Relaxed structures: Fm-3m Al(111) on R-3 NiTiO3(0001)

3 cells of Al(111) on 1 of NiTiO3(0001), with [1-21] along [2-1-10]; the film is strained by +3.0% and +3.0% in the plane and −2.2% along its normal. The learned potential PET-MAD placed the film on the substrate, for up to three pairs of terminations. DFT then relaxed up to 6 Å on each side of the interface, with the rest of the substrate held and the rest of the film rigid, and the same atoms of each slab alone.

The slab of R-3 NiTiO3(0001) alone (8 Ni, 24 O and 8 Ti atoms), relaxed in r2SCAN+rVV10:
40
Lattice="5.0184 0 0 2.5092 4.3461 0 0 0 30.24" pbc="T T F"
Ni 2.508 1.449 6.752
O 4.362 1.4 7.106
O 6.643 3.079 7.107
O 4.046 4.214 7.105
Ti 5.017 2.897 7.94
Ti 2.509 4.346 8.444
O 5.737 1.51 9.312
O 3.458 2.97 9.315
O 5.862 4.214 9.314
Ni 2.509 1.449 10.275
Ni 5.018 2.898 10.8
O 1.69 0.142 11.742
O 4.05 1.392 11.742
O 1.787 2.812 11.742
Ti 0 0 12.537
Ti 2.509 1.449 13.154
O 3.477 0.056 13.948
O 0.819 1.306 13.948
O 3.231 2.983 13.948
Ni 5.018 2.897 14.895
Ni 0 0 15.348
O 4.199 1.591 16.295
O 6.56 2.841 16.295
O 4.297 4.26 16.295
Ti 2.509 1.449 17.09
Ti 5.018 2.897 17.706
O 3.231 0.086 18.501
O 0.968 1.505 18.501
O 3.329 2.755 18.501
Ni 0 0 19.458
Ni 2.51 1.448 19.902
O 4.3 1.382 20.865
O 6.691 3.031 20.865
O 4.067 4.276 20.865
Ti 5.02 2.896 21.729
Ti 2.51 4.345 22.237
O 5.741 1.499 23.057
O 3.449 2.97 23.057
O 5.869 4.22 23.057
Ni 2.511 1.448 23.515

The strained slab of Fm-3m Al(111) alone (18 Al atoms), relaxed in r2SCAN+rVV10:
18
Lattice="5.0184 0 0 2.5092 4.3461 0 0 0 25.6" pbc="T T F"
Al 1.053 1.126 7.108
Al 3.562 2.575 7.108
Al 6.071 4.024 7.108
Al 4.406 1.112 9.403
Al 1.897 2.561 9.403
Al 4.406 4.009 9.403
Al 2.734 1.11 11.677
Al 5.244 2.558 11.677
Al 2.734 4.007 11.677
Al 1.062 1.11 13.923
Al 3.571 2.558 13.923
Al 6.08 4.007 13.923
Al 4.406 1.104 16.163
Al 1.897 2.553 16.163
Al 4.406 4.001 16.163
Al 2.729 1.1 18.44
Al 5.238 2.549 18.44
Al 2.729 3.998 18.44
